Relaxed structures: KAgCl2

In KAgCl2, every Cl atom was replaced by F, Br or I. Each began in the structure of KAgCl2, and the atoms and the lattice relaxed within its symmetry.

KAgCl2 (P-3m1), unstable to distortion according to a learned potential, relaxed in PBE+D4 (VASP):
{"group": "P-3m1", "cell": {"a": 4.086, "c": 7.054}, "sites": [["Ag", "1b", 0, 0, 0.5], ["Cl", "2d", "1/3", "2/3", 0.7159], ["K", "1a", 0, 0, 0]]}

KAgCl2 (P-3m1), unstable to distortion according to a learned potential, relaxed in SCAN (VASP):
{"group": "P-3m1", "cell": {"a": 4.073, "c": 7.006}, "sites": [["Ag", "1b", 0, 0, 0.5], ["Cl", "2d", "1/3", "2/3", 0.7162], ["K", "1a", 0, 0, 0]]}

KAgCl2 (P-3m1), unstable to distortion according to a learned potential, relaxed in LDA (SIESTA):
{"group": "P-3m1", "cell": {"a": 3.975, "c": 6.823}, "sites": [["Ag", "1b", 0, 0, 0.5], ["Cl", "2d", "1/3", "2/3", 0.7135], ["K", "1a", 0, 0, 0]]}

KAgF2 (P-3m1), unstable to distortion according to a learned potential, relaxed in PBEsol (GPAW):
{"group": "P-3m1", "cell": {"a": 3.477, "c": 6.28}, "sites": [["Ag", "1b", 0, 0, 0.5], ["F", "2d", "1/3", "2/3", 0.7379], ["K", "1a", 0, 0, 0]]}

KAgF2 (P-3m1), unstable to distortion according to a learned potential, relaxed in LDA (SIESTA):
{"group": "P-3m1", "cell": {"a": 3.386, "c": 6.203}, "sites": [["Ag", "1b", 0, 0, 0.5], ["F", "2d", "1/3", "2/3", 0.7389], ["K", "1a", 0, 0, 0]]}

KAgBr2 (P-3m1), unstable to distortion according to a learned potential, relaxed in r2SCAN (VASP):
{"group": "P-3m1", "cell": {"a": 4.292, "c": 7.354}, "sites": [["Ag", "1b", 0, 0, 0.5], ["Br", "2d", "1/3", "2/3", 0.7133], ["K", "1a", 0, 0, 0]]}

KAgBr2 (P-3m1), unstable to distortion according to a learned potential, relaxed in LDA (SIESTA):
{"group": "P-3m1", "cell": {"a": 4.167, "c": 7.099}, "sites": [["Ag", "1b", 0, 0, 0.5], ["Br", "2d", "1/3", "2/3", 0.711], ["K", "1a", 0, 0, 0]]}

KAgI2 (P-3m1), unstable to distortion according to a learned potential, relaxed in PBEsol (GPAW):
{"group": "P-3m1", "cell": {"a": 4.486, "c": 7.738}, "sites": [["Ag", "1b", 0, 0, 0.5], ["I", "2d", "1/3", "2/3", 0.7057], ["K", "1a", 0, 0, 0]]}

KAgI2 (P-3m1), unstable to distortion according to a learned potential, relaxed in PBE+D4 (VASP):
{"group": "P-3m1", "cell": {"a": 4.503, "c": 7.83}, "sites": [["Ag", "1b", 0, 0, 0.5], ["I", "2d", "1/3", "2/3", 0.7089], ["K", "1a", 0, 0, 0]]}

KAgI2 (P-3m1), unstable to distortion according to a learned potential, relaxed in SCAN (VASP):
{"group": "P-3m1", "cell": {"a": 4.547, "c": 7.841}, "sites": [["Ag", "1b", 0, 0, 0.5], ["I", "2d", "1/3", "2/3", 0.7095], ["K", "1a", 0, 0, 0]]}

KAgI2 (P-3m1), unstable to distortion according to a learned potential, relaxed in LDA (SIESTA):
{"group": "P-3m1", "cell": {"a": 4.429, "c": 7.569}, "sites": [["Ag", "1b", 0, 0, 0.5], ["I", "2d", "1/3", "2/3", 0.7089], ["K", "1a", 0, 0, 0]]}

KAgBr2 (P-3m1), held on the lattice of KAgCl2, relaxed in r2SCAN (VASP):
{"group": "P-3m1", "cell": {"a": 4.095, "c": 7.042}, "sites": [["Ag", "1b", 0, 0, 0.5], ["Br", "2d", "1/3", "2/3", 0.718], ["K", "1a", 0, 0, 0]]}

KAgBr2 (P-3m1), held on the lattice of KAgCl2, relaxed in PBEsol (GPAW):
{"group": "P-3m1", "cell": {"a": 4.05, "c": 6.92}, "sites": [["Ag", "1b", 0, 0, 0.5], ["Br", "2d", "1/3", "2/3", 0.7154], ["K", "1a", 0, 0, 0]]}

KAgBr2 (P-3m1), held on the lattice of KAgCl2, relaxed in LDA (SIESTA):
{"group": "P-3m1", "cell": {"a": 3.975, "c": 6.823}, "sites": [["Ag", "1b", 0, 0, 0.5], ["Br", "2d", "1/3", "2/3", 0.7178], ["K", "1a", 0, 0, 0]]}
